Relaxed structures: CdS0.625Se0.375/Hg0.1875Cd0.8125S on InP(001)

Each layer is strained to the substrate's lattice, and an alloy is one quasirandom cell.

A superlattice of the two layers (Cd44Hg4S41Se7), relaxed in r2SCAN:
96
Lattice="8.3226 0 0 0 8.3226 0 0 0 35.7262" pbc="T T T"
Cd 0 0.022 0.78
Cd 0 4.14 0.795
Cd 4.161 4.162 0.834
Cd 4.161 8.322 0.819
S 2.068 0.014 2.255
S 6.255 0.014 2.255
S 2.068 4.148 2.284
S 6.255 4.148 2.284
Cd 2.027 6.253 3.712
Cd 6.295 6.253 3.712
Cd 2.08 2.07 3.764
Cd 6.243 2.07 3.764
S 4.161 2.046 5.23
S 0 2.05 5.232
S 0 6.277 5.241
Se 4.161 6.276 5.255
Cd 0 4.162 6.646
Cd 4.161 4.094 6.723
Cd 0 0.005 6.765
Cd 4.161 0.069 6.841
S 2.057 0.025 8.277
S 6.265 0.025 8.277
Se 2.056 4.138 8.289
Se 6.267 4.138 8.289
Cd 2.08 6.305 9.788
Cd 6.243 6.305 9.788
Cd 2.017 2.019 9.861
Cd 6.305 2.019 9.861
S 0 2.058 11.398
Se 4.161 2.058 11.395
Se 0 6.259 11.402
Se 4.161 6.261 11.401
Cd 0 4.094 12.916
Cd 4.161 0.001 13.037
Cd 0 0.061 12.961
Cd 4.161 4.156 12.989
S 2.057 4.131 14.423
S 6.266 4.131 14.423
S 2.056 0.026 14.458
S 6.267 0.026 14.458
Cd 2.001 6.229 15.86
Cd 6.321 6.229 15.86
Cd 2.081 2.089 15.956
Cd 6.242 2.089 15.956
S 0 2.103 17.415
S 4.161 2.088 17.414
S 0 6.219 17.414
Se 4.161 6.236 17.372
Hg 0 0.002 18.899
Cd 4.161 0.042 18.916
Cd 4.161 4.121 18.93
Cd 0 4.159 18.91
S 2.09 0.008 20.389
S 6.233 0.008 20.389
S 2.074 4.152 20.379
S 6.249 4.153 20.379
Cd 2.088 6.238 21.84
Cd 6.235 6.238 21.84
Cd 2.081 2.083 21.858
Cd 6.241 2.083 21.858
S 0 2.081 23.308
S 4.161 2.082 23.32
S 0 6.241 23.29
S 4.161 6.241 23.312
Hg 0 4.166 24.8
Cd 4.161 4.164 24.781
Hg 0 8.318 24.799
Cd 4.161 8.321 24.779
S 2.1 -0.001 26.269
S 6.223 -0.001 26.269
S 2.1 4.162 26.269
S 6.223 4.162 26.269
Cd 2.084 2.08 27.731
Cd 6.239 2.08 27.731
Cd 2.084 6.243 27.731
Cd 6.239 6.243 27.731
S 0 2.096 29.186
S 4.161 2.081 29.201
S 0 6.227 29.185
S 4.161 6.241 29.198
Hg 0 -0.001 30.672
Cd 0 4.162 30.675
Cd 4.161 4.164 30.666
Cd 4.161 8.32 30.66
S 2.083 4.168 32.133
S 6.24 4.168 32.133
S 2.099 8.317 32.149
S 6.224 8.317 32.149
Cd 2.1 2.087 33.594
Cd 6.222 2.087 33.594
Cd 2.081 6.236 33.62
Cd 6.242 6.236 33.62
S 0 2.086 35.034
S 4.161 2.087 35.082
S 0 6.237 35.08
S 4.161 6.237 35.086
